Relaxed structures from a DFT study of one Kr atom in porous organosilicate glass (SiCOH) with two methyl groups to three Si (modelled as Si27C18O45H54)

They can include metastable forms, forms that only their symmetry keeps from distorting, and reference structures, such as a clean host or a free molecule. Many lattices were held, and may come from another functional. Learned potentials proposed many of the starting structures, and made any amorphous part.

A cell of the film with one added Kr (18 C, 54 H, 1 Kr, 45 O and 27 Si atoms), relaxed in r2SCAN+rVV10:
145
Lattice="13.2797 -0.2623 0.3669 -0.2554 13.3476 0.0317 0.3638 0.0324 12.6453" pbc="T T T"
O 4.162 11.41 0.154
Si 6.68 3.287 0.314
O 10.151 1.562 0.43
O 3.383 0.471 0.549
O 8.27 3.399 0.567
O 4.218 6.51 0.634
Si 3.728 8.044 0.736
O 5.037 8.998 0.677
O 6.717 10.993 0.733
Si 12.02 4.657 0.997
Si 12.097 12.331 1.045
Si 7.454 12.373 1.094
O 11.679 8.343 1.153
Si 9.557 2.767 1.318
H 1.37 2.51 1.427
O 10.68 3.894 1.511
O 6.612 0.103 1.566
O 5.971 2.648 1.622
H 12.538 1.308 1.723
H 0.653 5.97 1.746
H 2.913 3.274 1.815
Kr 8.441 7.013 1.798
O 12.025 10.89 1.773
Si 3.061 0.86 2.091
C 2.214 2.487 2.122
O 2.93 8.224 2.117
O 0.556 9.332 2.076
C 12.381 0.353 2.233
Si 12.264 9.374 2.248
O 8.541 12.11 2.26
C 13.014 5.208 2.442
Si 5.986 1.281 2.484
H 0.018 4.624 2.708
H 11.419 0.41 2.752
O 9.138 2.197 2.765
O 1.948 13.033 2.839
O 4.479 0.924 2.91
H 13.175 0.207 2.969
H 12.436 5.916 3.048
Si 1.865 9.073 3
H 1.847 2.731 3.124
O 2.552 10.504 3.366
O 11.489 9.125 3.646
O 6.856 1.463 3.834
Si 8.582 11.981 3.888
Si 2.067 11.912 4.016
Si 8.459 1.622 4.121
H 6.916 10.197 4.135
H 6.153 11.786 4.145
H 1.03 7.152 4.281
O 9.871 11.106 4.292
O 9.054 0.142 4.448
C 1.437 8.138 4.525
C 7.021 11.223 4.503
O 0.564 11.703 4.593
H 11.685 -0.016 4.883
H 8.843 8.187 4.891
Si 10.675 9.817 4.87
H 4.256 12.432 5.006
H 0.686 8.683 5.107
H 2.321 7.994 5.155
H 8.334 3.743 5.321
C 3.222 12.423 5.353
C 8.756 2.755 5.528
C 9.549 8.579 5.629
H 6.979 11.203 5.597
H 3.246 0.084 5.678
H 9.828 2.872 5.71
C 12.107 -0.104 5.885
H 12.789 0.74 6.045
H 10.122 7.735 6.027
O 11.714 10.369 5.996
Si 12.728 11.637 6.123
H 3.144 11.735 6.202
H 8.295 2.368 6.442
H 8.978 9.016 6.454
H 11.289 -0.016 6.604
O 0.179 11.828 7.214
H 1.886 1.285 7.393
H 10.274 1.894 7.944
H 11.758 2.855 7.887
H 3.06 3.847 8.044
H 2.972 0.111 8.163
C 2.019 0.637 8.266
H 6.26 0.745 8.327
H 4.502 4.748 8.517
Si 0.352 12.818 8.494
H 7.068 2.296 8.621
C 11.012 2.419 8.559
H 0.387 4.693 8.651
C 3.482 4.492 8.822
H 2.898 5.416 8.845
H 1.224 8.964 8.924
O 12.496 0.033 8.989
C 6.818 1.328 9.067
H 10.493 3.235 9.072
H 2.09 1.27 9.157
H 2.445 7.704 9.183
H 2.91 9.411 9.195
H 7.756 0.807 9.288
C 2.126 8.705 9.49
Si 11.753 1.244 9.765
O 0.575 11.887 9.808
H 6.29 5.97 9.927
C 13.354 4.671 10.039
H 12.286 4.913 10.02
H 0.605 5.835 9.993
H 11.511 7.61 10.134
H 5.034 7.194 10.2
O 4.443 2.323 10.344
H 5.356 9.77 10.263
H 6.395 11.205 10.369
Si 3.479 3.623 10.451
O 10.538 0.61 10.648
Si 5.853 1.559 10.612
C 5.826 6.614 10.682
H 7.073 9.6 10.667
O 12.836 1.955 10.751
O 1.979 3.136 10.842
Si 0.399 3.534 10.834
C 6.187 10.225 10.811
H 11.601 9.223 10.863
H 6.593 7.312 11.031
C 11.335 8.177 11.054
O 2.785 12.447 11.103
O 5.478 0.105 11.242
H 10.264 8.141 11.276
Si 1.811 8.796 11.303
Si 1.29 11.836 11.253
O 4.037 4.583 11.637
O 6.761 2.404 11.661
O 0.636 7.766 11.747
O 1.339 10.293 11.726
Si 5.203 5.616 12.101
O 3.17 8.417 12.095
Si 3.999 12.807 12.113
Si 10.336 0.245 12.206
O 0.502 12.685 12.37
O 8.587 12.993 12.44
Si 12.315 7.504 12.455
Si 5.788 10.429 12.597
O 13.244 3.664 12.715
O 6.453 4.795 12.732
O 11.906 5.956 12.736
O 11.169 12.501 12.705

A cell of the film with one added Kr (18 C, 54 H, 1 Kr, 45 O and 27 Si atoms), relaxed in r2SCAN+rVV10:
145
Lattice="12.8993 0.5674 -0.1927 0.5635 13.8189 0.6323 -0.2116 0.6282 13.1266" pbc="T T T"
H 8.156 2.724 0.044
Si 7.606 0.351 0.2
O 0.844 2.916 0.462
H 3.879 0.435 0.622
O 10.183 6.695 0.585
C 7.615 2.099 0.761
O 1.1 12.302 0.806
H 6.605 2.503 0.881
O 7.029 10.68 1.018
O 9.641 13.5 1.043
O 1.977 6.084 1.246
O 0.807 0.62 1.726
H 8.13 2.186 1.724
O 10.996 11.336 1.661
O 7.085 13.275 1.654
Kr 6.824 5.715 1.834
H 4.321 11.803 1.832
Si 0.517 2.195 1.862
O 12.423 6.662 1.986
O 11.868 3.055 2.076
Si 10.796 6.63 2.091
Si 10.648 12.858 2.128
Si 6.742 11.768 2.188
O 12.013 13.709 2.178
H 0.983 8.831 2.303
Si 0.729 12.945 2.252
Si 1.073 6.412 2.559
O 10.387 5.181 2.734
C 4.983 11.679 2.696
H 10.52 8.966 2.795
O 1.469 2.808 3.028
H 9.046 8.034 3.087
C 10.139 7.995 3.127
C 1.285 8.15 3.105
H 4.765 10.707 3.151
Si 11.195 3.905 3.293
H 2.326 8.361 3.367
O 7.741 11.425 3.431
H 2.397 11.574 3.419
H 4.75 12.457 3.43
H 0.766 10.925 3.61
C 1.353 11.848 3.584
O 9.974 12.849 3.595
H 7.275 2.854 3.692
O 1.537 5.383 3.736
H 0.667 8.362 3.983
H 5.66 2.233 4.075
O 10.177 2.967 4.114
Si 1.136 3.892 4.203
H 10.434 7.852 4.172
O 12.421 4.382 4.269
Si 8.7 12.261 4.446
C 6.64 2.477 4.498
H 12.592 1.17 4.622
H 1.272 12.326 4.565
H 11.881 13.815 4.856
O 7.832 13.514 5.014
H 2.39 0.516 5.124
H 6.499 3.293 5.215
Si 7.393 1.014 5.324
Si 10.389 1.94 5.375
H 9.874 10.332 5.396
O 1.94 3.529 5.54
C 12.243 14.506 5.621
O 8.967 1.235 5.659
C 9.322 11.188 5.798
H 3.908 1.064 5.859
C 2.85 0.863 6.056
H 8.499 10.81 6.412
H 9.996 11.754 6.449
H 12.518 13.936 6.514
O 6.649 0.719 6.738
Si 2.001 2.366 6.69
O 10.778 2.816 6.682
H 12.267 5.511 6.803
O 0.479 2 7.12
H 3.361 13.869 7.42
Si 12.049 3.215 7.609
C 12.186 5.041 7.788
H 8.01 3.336 7.898
O 2.759 3.019 7.966
Si 6.591 1.344 8.237
H 11.305 5.456 8.289
O 5.185 2.135 8.398
H 11.918 12.399 8.467
H 8.952 1.997 8.554
C 7.98 2.496 8.6
H 0.167 4.743 8.571
O 11.812 2.481 9.044
Si 3.825 2.635 9.126
H 10.29 12.361 9.178
C 11.318 12.708 9.329
H 11.311 13.803 9.358
H 4.484 4.953 9.549
H 7.853 2.9 9.611
O 7.183 13.901 9.899
O 3.215 1.404 10.004
C 4.147 4.116 10.169
H 9.476 5.862 10.255
Si 12.04 2.661 10.634
H 3.24 4.43 10.697
O 12.27 10.405 10.752
H 4.925 3.918 10.914
Si 12.022 12.021 10.874
O -0.038 3.493 11.047
H 8.433 7.096 10.978
H 3.601 7.362 11.134
H 7.365 9.164 11.098
H 9.778 3.446 11.186
C 9.117 6.274 11.204
O 0.08 0.908 11.394
H 9.918 1.687 11.358
O 0.547 12.146 11.434
Si 6.939 13.541 11.445
C 10.433 2.64 11.529
O 11.296 8.074 11.524
O 7.04 0.891 11.737
H 8.544 5.496 11.72
O 7.625 12.116 11.749
O 5.363 13.439 11.788
Si 12.287 9.286 11.926
H 5.817 9.552 11.856
O 1.217 5.583 12.031
Si 4.019 14.335 11.979
C 6.88 9.386 12.054
O 10.999 12.245 12.142
O 2.809 13.262 12.143
C 3.547 7.211 12.216
Si 0.121 4.441 12.344
Si 10.511 6.843 12.254
O 0.883 8.185 12.366
Si 1.216 13.267 12.381
O 11.582 5.645 12.513
H 4.191 6.365 12.475
H 10.573 2.748 12.612
H 4.436 2.288 12.734
H 3.948 8.104 12.706
H 6.981 8.514 12.706
C 3.569 1.623 12.815
Si 1.825 6.915 12.761
Si 7.63 10.879 12.807
H 2.674 2.251 12.884
O 9.184 10.592 13.192
O 11.743 10.004 13.295
Si 10.657 11.217 13.357

A cell of the film with one added Kr (18 C, 54 H, 1 Kr, 45 O and 27 Si atoms), relaxed in r2SCAN+rVV10:
145
Lattice="12.8993 0.5674 -0.1927 0.5635 13.8189 0.6323 -0.2116 0.6282 13.1266" pbc="T T T"
H 8.175 2.729 0.018
Si 7.607 0.364 0.185
O 0.849 2.916 0.456
H 3.865 0.433 0.619
O 10.175 6.68 0.588
C 7.618 2.116 0.733
H 6.611 2.53 0.838
O 1.094 12.303 0.796
O 7.038 10.693 1.013
O 9.646 13.52 1.029
O 1.98 6.08 1.26
O 7.092 13.29 1.65
O 0.813 0.618 1.717
H 8.123 2.202 1.701
O 10.979 11.348 1.664
H 4.326 11.808 1.812
Si 0.522 2.193 1.856
O 12.42 6.653 1.983
O 11.873 3.048 2.07
Si 10.794 6.615 2.094
Si 10.642 12.875 2.122
Si 6.745 11.783 2.18
Si 0.73 12.946 2.244
O 12.015 13.714 2.175
H 0.975 8.822 2.302
Si 1.068 6.407 2.567
O 10.389 5.165 2.738
C 4.984 11.691 2.681
H 10.511 8.949 2.803
O 1.473 2.808 3.022
H 9.045 8.008 3.106
C 10.138 7.976 3.137
C 1.271 8.146 3.111
H 4.767 10.721 3.14
Si 11.198 3.889 3.293
H 2.308 8.362 3.383
O 7.739 11.438 3.427
H 2.395 11.563 3.401
H 4.744 12.473 3.408
H 0.76 10.928 3.608
C 1.354 11.846 3.574
O 9.962 12.878 3.585
H 7.263 2.853 3.682
O 1.527 5.38 3.747
H 0.642 8.363 3.981
H 5.649 2.249 4.095
O 10.182 2.946 4.109
Si 1.137 3.883 4.205
H 10.441 7.833 4.18
O 12.422 4.363 4.272
Si 8.695 12.279 4.439
C 6.637 2.488 4.5
H 12.59 1.15 4.641
H 1.285 12.328 4.553
H 11.881 13.795 4.87
O 7.818 13.525 5.01
H 2.396 0.493 5.144
H 6.514 3.311 5.213
Si 7.384 1.022 5.324
Si 10.386 1.927 5.377
H 9.881 10.356 5.38
O 1.948 3.517 5.537
C 12.238 14.487 5.635
O 8.96 1.232 5.662
C 9.328 11.208 5.786
H 3.912 1.051 5.876
C 2.854 0.852 6.073
H 8.511 10.823 6.403
H 10.004 11.774 6.437
H 12.508 13.919 6.532
O 6.635 0.726 6.736
Si 2.004 2.36 6.692
O 10.776 2.81 6.68
H 12.215 5.519 6.794
O 0.479 2.002 7.117
H 3.365 13.866 7.446
Si 12.048 3.217 7.603
C 12.169 5.044 7.779
H 8.063 3.299 7.918
O 2.761 3.015 7.968
Si 6.588 1.341 8.239
Kr 10.504 8.611 8.195
H 11.295 5.443 8.305
O 5.199 2.16 8.405
H 0.16 4.761 8.541
H 11.89 12.37 8.463
H 8.96 1.929 8.571
C 8.003 2.456 8.614
O 11.817 2.487 9.042
Si 3.827 2.636 9.129
H 10.268 12.319 9.187
C 11.292 12.682 9.325
H 11.272 13.777 9.342
H 7.881 2.856 9.627
H 4.458 4.958 9.564
O 7.155 13.889 9.89
O 3.23 1.391 9.996
C 4.128 4.116 10.181
H 9.529 5.893 10.229
Si 12.049 2.672 10.63
H 3.216 4.418 10.707
O 12.281 10.407 10.768
H 4.907 3.924 10.926
H 8.475 7.127 10.932
Si 12.015 12.022 10.874
O -0.028 3.505 11.039
H 3.608 7.353 11.149
H 7.366 9.146 11.115
H 9.787 3.455 11.18
C 9.143 6.296 11.171
O 0.092 0.923 11.393
H 9.932 1.698 11.365
O 0.533 12.167 11.417
Si 6.933 13.531 11.44
C 10.444 2.653 11.528
O 11.317 8.078 11.55
O 7.039 0.885 11.723
H 8.549 5.517 11.66
O 7.629 12.109 11.738
O 5.362 13.422 11.801
Si 12.301 9.296 11.949
H 5.817 9.556 11.859
O 1.214 5.596 12.039
Si 4.02 14.325 11.976
C 6.877 9.383 12.065
O 10.998 12.249 12.145
O 2.806 13.256 12.132
C 3.554 7.21 12.232
Si 0.124 4.446 12.343
Si 10.518 6.845 12.257
O 0.899 8.201 12.391
Si 1.212 13.275 12.372
O 11.581 5.638 12.515
H 4.196 6.364 12.496
H 10.585 2.77 12.61
H 4.432 2.279 12.731
H 3.954 8.105 12.716
H 6.967 8.517 12.727
C 3.563 1.618 12.809
Si 1.831 6.919 12.776
Si 7.634 10.879 12.804
H 2.669 2.248 12.87
O 9.188 10.588 13.187
O 11.75 10.017 13.312
Si 10.656 11.223 13.362

A cell of the film with one added Kr (18 C, 54 H, 1 Kr, 45 O and 27 Si atoms), relaxed in r2SCAN+rVV10:
145
Lattice="12.8993 0.5674 -0.1927 0.5635 13.8189 0.6323 -0.2116 0.6282 13.1266" pbc="T T T"
H 8.177 2.725 0.003
Si 7.612 0.362 0.196
O 0.846 2.919 0.458
H 3.848 0.435 0.615
O 10.171 6.685 0.586
C 7.629 2.118 0.731
H 6.623 2.532 0.844
O 1.096 12.309 0.793
O 7.018 10.709 1.006
O 9.646 13.511 1.045
O 1.976 6.107 1.259
O 0.817 0.62 1.719
H 8.145 2.215 1.692
O 10.997 11.345 1.671
O 7.09 13.299 1.666
Si 0.522 2.194 1.857
H 4.322 11.821 1.851
O 12.416 6.651 1.977
O 11.872 3.047 2.069
Si 10.79 6.615 2.091
Si 10.651 12.87 2.133
Si 6.745 11.788 2.188
Si 0.734 12.948 2.244
O 12.019 13.717 2.179
H 0.94 8.836 2.335
Si 1.059 6.416 2.567
O 10.384 5.164 2.732
C 4.99 11.7 2.711
H 10.51 8.949 2.806
O 1.471 2.809 3.025
H 9.045 8.007 3.114
C 10.139 7.974 3.139
C 1.244 8.15 3.133
H 4.776 10.73 3.17
Si 11.195 3.89 3.29
H 2.279 8.374 3.409
O 7.755 11.428 3.417
H 2.4 11.558 3.392
H 4.761 12.482 3.442
H 0.763 10.93 3.607
C 1.361 11.846 3.57
O 9.976 12.867 3.599
H 7.28 2.817 3.673
O 1.524 5.383 3.741
H 0.613 8.345 4.007
H 5.664 2.225 4.098
O 10.181 2.944 4.107
Si 1.133 3.888 4.203
H 10.448 7.828 4.18
O 12.417 4.368 4.268
Si 8.708 12.254 4.443
C 6.656 2.461 4.496
H 12.607 1.163 4.623
H 1.301 12.327 4.55
H 11.905 13.798 4.859
O 7.829 13.489 5.032
H 2.385 0.52 5.113
H 6.542 3.287 5.206
Si 7.401 0.998 5.328
H 9.894 10.315 5.346
Si 10.396 1.92 5.37
O 1.939 3.528 5.539
C 12.26 14.494 5.623
O 8.979 1.207 5.655
C 9.346 11.161 5.771
H 3.902 1.059 5.854
C 2.844 0.86 6.048
H 8.533 10.767 6.388
H 10.028 11.715 6.425
H 12.538 13.929 6.518
O 6.655 0.721 6.745
Si 2.001 2.364 6.688
O 10.776 2.801 6.678
H 12.24 5.507 6.779
O 0.478 2.004 7.122
H 3.35 13.862 7.407
Si 12.043 3.215 7.603
Kr 11.836 8.857 7.623
C 12.157 5.043 7.767
H 8.043 3.326 7.928
O 2.767 3.011 7.962
Si 6.599 1.348 8.243
H 11.265 5.451 8.255
O 5.206 2.164 8.397
H 11.883 12.373 8.467
H 8.97 1.967 8.561
C 8.004 2.476 8.617
H 0.128 4.765 8.556
O 11.809 2.493 9.045
Si 3.834 2.635 9.123
H 10.261 12.338 9.189
C 11.287 12.693 9.328
H 11.275 13.788 9.341
H 7.884 2.867 9.634
H 4.457 4.958 9.56
O 7.163 13.901 9.899
O 3.242 1.386 9.988
C 4.126 4.115 10.175
H 9.511 5.868 10.241
Si 12.048 2.677 10.633
H 3.209 4.415 10.693
O 12.266 10.414 10.764
H 4.899 3.927 10.928
H 8.459 7.108 10.937
Si 12.007 12.029 10.877
O -0.03 3.51 11.041
H 3.599 7.366 11.143
H 7.373 9.144 11.127
H 9.789 3.458 11.19
C 9.131 6.282 11.181
O 0.095 0.928 11.389
H 9.932 1.7 11.368
O 0.528 12.169 11.419
Si 6.938 13.53 11.445
C 10.446 2.654 11.536
O 11.297 8.081 11.535
H 8.542 5.508 11.682
O 7.63 12.104 11.732
O 5.366 13.421 11.805
Si 12.285 9.296 11.938
H 5.821 9.542 11.87
O 1.217 5.598 12.044
Si 4.022 14.324 11.972
C 6.882 9.38 12.076
O 2.806 13.256 12.125
C 3.546 7.227 12.226
O 10.991 12.251 12.151
Si 0.123 4.451 12.345
Si 10.51 6.845 12.254
O 0.883 8.2 12.375
Si 1.213 13.278 12.369
O 7.608 14.697 12.368
O 11.581 5.647 12.514
H 4.192 6.385 12.494
H 10.588 2.767 12.617
H 4.432 2.275 12.732
H 3.942 8.126 12.707
H 6.981 8.516 12.741
C 3.558 1.619 12.803
Si 1.824 6.93 12.773
Si 7.628 10.884 12.809
H 2.668 2.254 12.855
O 9.179 10.601 13.21
O 11.738 10.011 13.306
Si 10.653 11.225 13.369

A cell of the film with one added Kr (18 C, 54 H, 1 Kr, 45 O and 27 Si atoms), relaxed in r2SCAN+rVV10:
145
Lattice="12.8993 0.5674 -0.1927 0.5635 13.8189 0.6323 -0.2116 0.6282 13.1266" pbc="T T T"
H 8.186 2.709 0.015
O 0.84 2.912 0.458
H 3.895 0.467 0.621
O 10.174 6.685 0.567
C 7.637 2.098 0.739
O 1.092 12.299 0.817
Si 8.181 14.163 0.83
H 6.631 2.512 0.854
O 7.031 10.689 1.017
O 9.65 13.489 1.05
O 1.968 6.097 1.244
O 0.811 0.619 1.73
H 8.153 2.189 1.701
O 11.016 11.332 1.663
O 7.092 13.282 1.662
H 4.322 11.821 1.827
Si 0.515 2.193 1.861
O 12.411 6.66 1.973
O 11.864 3.048 2.072
Si 10.784 6.621 2.075
Si 10.655 12.849 2.138
Si 6.743 11.774 2.189
O 12.015 13.707 2.199
H 0.954 8.837 2.305
Si 0.731 12.944 2.265
Si 1.058 6.419 2.554
O 10.378 5.171 2.719
C 4.981 11.692 2.693
H 10.492 8.956 2.779
O 1.464 2.814 3.025
H 9.024 8.013 3.067
C 10.117 7.982 3.11
C 1.257 8.156 3.106
H 4.758 10.721 3.145
Si 11.188 3.9 3.287
H 2.294 8.374 3.376
O 7.736 11.423 3.434
H 2.406 11.577 3.426
H 4.751 12.471 3.427
H 0.777 10.927 3.627
C 1.363 11.851 3.596
O 9.976 12.829 3.602
H 7.265 2.844 3.685
O 1.522 5.39 3.732
H 0.631 8.359 3.982
H 5.651 2.232 4.087
O 10.172 2.962 4.111
Si 1.126 3.898 4.199
H 10.409 7.841 4.156
O 12.411 4.383 4.262
C 6.636 2.475 4.499
Si 8.695 12.255 4.451
H 12.586 1.167 4.618
H 1.286 12.33 4.576
H 11.876 13.807 4.866
O 7.831 13.515 5.01
H 2.383 0.528 5.097
H 6.505 3.295 5.213
Si 7.389 1.012 5.324
Si 10.384 1.938 5.375
H 9.842 10.32 5.427
O 1.929 3.538 5.538
C 12.24 14.504 5.625
O 8.963 1.233 5.662
H 3.901 1.074 5.833
C 9.304 11.191 5.816
C 2.844 0.869 6.031
H 8.479 10.836 6.439
H 9.989 11.758 6.455
H 12.519 13.941 6.521
O 6.643 0.715 6.738
Si 1.995 2.366 6.678
O 10.773 2.817 6.682
H 12.264 5.51 6.801
O 0.474 1.996 7.11
H 3.359 13.869 7.388
Si 12.048 3.213 7.604
C 12.183 5.038 7.785
H 8.021 3.318 7.908
O 2.755 3.008 7.958
Si 6.585 1.336 8.238
H 11.301 5.452 8.285
O 5.184 2.135 8.398
H 11.943 12.416 8.47
H 8.949 1.971 8.566
C 7.981 2.478 8.608
H 0.163 4.742 8.569
O 11.817 2.477 9.04
Si 3.819 2.631 9.121
H 10.312 12.366 9.173
C 11.336 12.719 9.329
H 11.323 13.814 9.364
H 4.459 4.954 9.532
H 7.853 2.881 9.619
O 7.167 13.89 9.896
O 3.214 1.398 10
Kr 3.44 10.596 10.02
C 4.131 4.118 10.158
H 9.51 5.855 10.229
Si 12.04 2.662 10.631
H 3.223 4.427 10.686
O 12.277 10.409 10.745
H 4.913 3.932 10.902
H 8.459 7.096 10.924
Si 12.035 12.026 10.875
O -0.03 3.491 11.041
H 3.613 7.323 11.133
H 7.374 9.137 11.126
H 9.778 3.455 11.172
C 9.133 6.272 11.168
O 0.069 0.906 11.402
H 9.915 1.698 11.355
O 0.562 12.144 11.443
Si 6.934 13.525 11.443
C 10.431 2.651 11.522
O 11.301 8.075 11.514
H 8.547 5.5 11.675
O 7.603 12.088 11.73
O 5.361 13.44 11.801
Si 12.292 9.287 11.916
H 5.831 9.499 11.902
O 1.222 5.58 12.033
Si 4.021 14.345 11.986
C 6.899 9.357 12.087
O 11.01 12.249 12.141
Si 10.513 6.841 12.237
C 3.551 7.209 12.219
O 2.809 13.278 12.17
Si 0.124 4.438 12.34
O 0.889 8.186 12.351
Si 1.214 13.271 12.395
O 7.62 14.682 12.367
O 11.584 5.644 12.502
H 4.199 6.378 12.513
H 10.57 2.766 12.604
H 4.452 2.308 12.718
H 3.937 8.123 12.68
H 7.029 8.492 12.744
C 3.583 1.648 12.809
Si 1.826 6.916 12.758
Si 7.632 10.872 12.811
H 2.691 2.28 12.878
O 9.189 10.608 13.195
O 11.746 10.002 13.285
Si 10.668 11.221 13.356

A cell of the film with one added Kr (18 C, 54 H, 1 Kr, 45 O and 27 Si atoms), relaxed in r2SCAN+rVV10:
145
Lattice="12.8993 0.5674 -0.1927 0.5635 13.8189 0.6323 -0.2116 0.6282 13.1266" pbc="T T T"
H 8.157 2.692 -0.005
O 0.85 2.904 0.457
H 3.853 0.409 0.615
O 10.167 6.663 0.571
C 7.637 2.082 0.741
O 1.103 12.287 0.803
Si 8.179 14.144 0.841
H 6.632 2.488 0.884
O 7.014 10.672 1.032
O 9.651 13.472 1.048
O 1.964 6.072 1.232
O 0.822 0.606 1.718
H 8.183 2.185 1.685
O 11.023 11.319 1.663
O 7.1 13.263 1.686
Si 0.525 2.18 1.857
H 4.332 11.799 1.881
O 12.411 6.643 1.97
O 11.874 3.033 2.067
Si 10.785 6.602 2.077
Si 10.665 12.839 2.131
Si 6.754 11.754 2.214
Si 0.74 12.932 2.25
O 12.025 13.699 2.179
H 0.959 8.816 2.286
Si 1.06 6.399 2.544
O 10.382 5.151 2.719
C 4.999 11.678 2.742
H 10.5 8.934 2.795
O 1.472 2.796 3.025
H 9.03 7.994 3.079
C 10.123 7.96 3.119
C 1.266 8.138 3.089
H 4.778 10.713 3.209
Si 11.195 3.88 3.283
H 2.306 8.355 3.35
O 7.769 11.392 3.439
H 2.418 11.59 3.441
H 4.776 12.466 3.469
H 0.797 10.907 3.602
C 1.365 11.843 3.587
O 9.997 12.825 3.599
H 7.238 2.777 3.67
O 1.525 5.373 3.725
H 0.646 8.348 3.967
H 5.637 2.137 4.082
O 10.179 2.938 4.101
Si 1.132 3.881 4.197
H 10.416 7.809 4.164
O 12.416 4.364 4.259
C 6.617 2.406 4.49
Si 8.736 12.216 4.455
H 1.257 12.318 4.565
H 12.596 1.151 4.651
H 11.883 13.798 4.884
O 7.87 13.457 5.045
H 2.363 0.518 5.095
H 6.47 3.233 5.193
Si 7.401 0.972 5.336
Si 10.389 1.934 5.38
H 9.963 10.297 5.352
O 1.934 3.526 5.537
C 12.243 14.493 5.646
O 8.967 1.234 5.675
H 3.886 1.029 5.848
C 9.391 11.127 5.779
C 2.822 0.847 6.034
H 8.585 10.71 6.39
H 10.056 11.696 6.439
H 12.509 13.929 6.546
Si 1.995 2.356 6.68
O 10.775 2.835 6.671
Kr 5.46 11.418 6.652
O 6.657 0.676 6.751
H 12.272 5.521 6.817
O 0.473 2 7.12
H 3.311 13.847 7.39
Si 12.045 3.219 7.606
C 12.198 5.043 7.798
H 8.017 3.296 7.925
O 2.769 2.993 7.955
Si 6.593 1.305 8.247
H 11.328 5.463 8.314
O 5.193 2.107 8.395
H 11.899 12.381 8.466
H 8.958 1.948 8.565
C 7.987 2.449 8.619
H 0.189 4.731 8.574
O 11.797 2.475 9.035
Si 3.83 2.607 9.118
H 10.273 12.351 9.181
C 11.303 12.693 9.329
H 11.302 13.788 9.359
H 4.482 4.926 9.543
H 7.863 2.843 9.634
O 7.171 13.863 9.909
O 3.219 1.374 9.993
C 4.148 4.087 10.163
H 9.496 5.824 10.239
Si 12.032 2.642 10.627
H 3.242 4.398 10.693
O 12.247 10.382 10.741
H 4.929 3.89 10.906
H 8.444 7.063 10.937
Si 12.006 11.999 10.871
O -0.036 3.467 11.044
H 3.593 7.342 11.121
H 9.772 3.429 11.183
C 9.121 6.241 11.179
H 7.383 9.107 11.155
O 0.064 0.879 11.377
H 9.912 1.671 11.358
O 0.534 12.115 11.436
C 10.428 2.624 11.526
O 11.284 8.049 11.515
Si 6.93 13.499 11.454
H 8.538 5.467 11.688
O 7.606 12.068 11.75
O 5.354 13.406 11.799
Si 12.273 9.264 11.914
H 5.825 9.494 11.892
O 1.21 5.567 12.017
Si 4.011 14.307 11.972
C 6.887 9.34 12.102
O 10.984 12.221 12.14
O 2.798 13.238 12.125
Si 10.503 6.814 12.242
C 3.536 7.203 12.204
Si 0.12 4.421 12.337
O 0.872 8.168 12.347
Si 1.206 13.243 12.373
O 7.602 14.66 12.382
O 11.579 5.62 12.506
H 4.186 6.365 12.475
H 10.57 2.735 12.608
H 4.43 2.253 12.733
Si 1.814 6.9 12.746
H 3.926 8.105 12.685
C 3.556 1.597 12.806
H 6.99 8.478 12.768
Si 7.621 10.852 12.831
H 2.667 2.232 12.869
O 9.175 10.584 13.226
O 11.733 9.978 13.286
Si 10.656 11.198 13.363
